Relaxed surfaces of TiAl4O8 (R-3m)

Miller indices refer to the conventional cell with roughly a = 5.7 Å, c = 13.0 Å. A slab's termination, or an adsorbate's site, needn't be the most stable one. Unless it was free, the lattice is the bulk crystal's, which may come from another functional.

A (10-14) slab (16 Al, 32 O and 4 Ti atoms), relaxed in r2SCAN with the first 20 atoms held:
52
Lattice="5.5718 0 0 0 7.9438 0 0 0 26.1623" pbc="T T F"
O 0 2.137 11.435
O 2.786 2.282 11.554
Al 0 0.319 11.666
Al 2.786 0.319 11.666
Ti 2.786 4.291 11.666
O 2.786 6.3 11.778
O 0 6.445 11.897
O 1.352 0.271 13.011
O 4.219 0.271 13.011
Al 1.393 6.309 13.081
Al 4.179 6.309 13.081
O 1.434 4.403 13.152
O 4.138 4.403 13.152
O 2.786 6.173 14.265
O 0 6.318 14.385
Ti 0 0.383 14.496
Al 0 4.355 14.496
Al 2.786 4.355 14.496
O 0 2.392 14.608
O 2.786 2.536 14.728
O 0.088 0.046 7.32
O 2.811 7.246 7.75
O 1.505 4.927 7.874
Al 1.169 6.712 7.895
Ti 4.322 7.737 8.473
Al 2.604 4.035 8.845
O 5.268 6.18 8.901
O 2.78 2.316 8.973
O 5.54 2.696 8.987
Al 0.048 4.496 9.264
O 3.957 4.299 10.046
Al 1.319 2.106 10.171
Al 4.221 2.284 10.234
O 4.153 0.399 10.333
O 1.474 4.221 10.306
O 1.429 0.331 10.427
O 4.215 4.342 15.735
O 1.367 4.275 15.829
O 4.26 0.453 15.857
Al 1.435 2.39 15.928
Al 4.105 2.568 15.992
O 1.171 0.375 16.117
Al 2.834 0.178 16.898
O 2.754 1.978 17.176
O 5.566 2.358 17.189
Al 5.39 0.639 17.317
O 2.482 6.437 17.261
Ti 1.536 4.88 17.69
Al 3.955 5.906 18.267
O 4.291 7.69 18.288
O 0.026 5.372 18.412
O 2.874 4.628 18.842

A (11-26) slab (24 Al, 48 O and 6 Ti atoms), relaxed in r2SCAN with the first 32 atoms held:
78
Lattice="7.9438 0 0 -3.9081 8.824 0 0 0 25.5827" pbc="T T F"
O -2.01 7.906 10.785
O -0.143 3.404 10.924
Al 1.763 3.419 11.004
Al -0.191 7.831 11.004
O 3.669 3.435 11.084
O 1.627 7.757 11.223
O 1.754 1.682 11.792
O -0.143 6.119 11.844
Ti -0.255 1.646 11.898
Al 3.717 1.646 11.898
Al 1.763 6.058 11.898
O 5.68 1.61 12.004
O 3.669 5.997 11.952
O 1.898 4.359 12.572
O -0.143 8.681 12.712
Al 3.717 4.285 12.791
Al 1.763 8.697 12.791
O 3.669 8.713 12.871
O 5.535 4.211 13.011
O 3.765 2.573 13.631
O 1.754 6.959 13.579
O -0.367 2.45 13.739
Al 5.671 2.512 13.685
Ti -0.255 6.924 13.685
Al 3.717 6.924 13.685
O -2.264 6.888 13.791
O 5.806 0.813 14.359
O 3.765 5.134 14.499
Al -0.319 0.738 14.579
Al -2.273 5.15 14.579
O -0.367 5.166 14.658
O 1.499 0.664 14.798
O 3.759 1.263 7.237
O -2.31 5.975 7.437
Al 3.935 5.844 7.622
O 2.193 8.671 7.915
O 3.954 4.288 8.339
Al 5.885 4.308 8.301
Ti 4.801 1.041 8.456
O -0.279 4.341 8.519
O -2.697 8.596 8.493
O 6.054 2.547 8.567
Al 3.517 8.46 8.95
O 3.59 6.706 9.075
Al -1.948 7.068 9.098
Al -0.172 2.68 9.196
O 1.587 2.434 9.372
O -0.21 6.914 9.367
O -2.214 5.283 9.924
Al 1.822 0.75 9.978
O -0.33 0.944 10.138
Al -0.091 5.261 10.061
O 3.702 0.802 10.223
O 1.79 5.117 10.237
Ti 3.877 5.098 10.2
O 5.69 3.438 15.376
O 3.684 7.727 15.391
Al -0.263 3.409 15.468
O -0.192 7.764 15.454
Al -2.337 7.845 15.606
O 1.669 3.36 15.662
Al 4.7 0.446 15.823
Ti 3.693 3.589 15.759
O -0.278 1.677 16.168
O 3.626 1.734 16.238
O -2.059 6.187 16.224
Al 1.831 1.629 16.271
Al -0.283 5.971 16.429
O 1.567 0.036 17.136
O 5.794 0.094 17.07
O -0.245 4.31 17.063
O 1.43 6.083 17.095
Al 2.658 7.36 17.085
O 3.328 4.268 17.317
Al 1.504 4.102 17.402
Ti 0.043 0.778 17.863
O 1.267 2.349 18.051
O 3.677 7.935 18.424
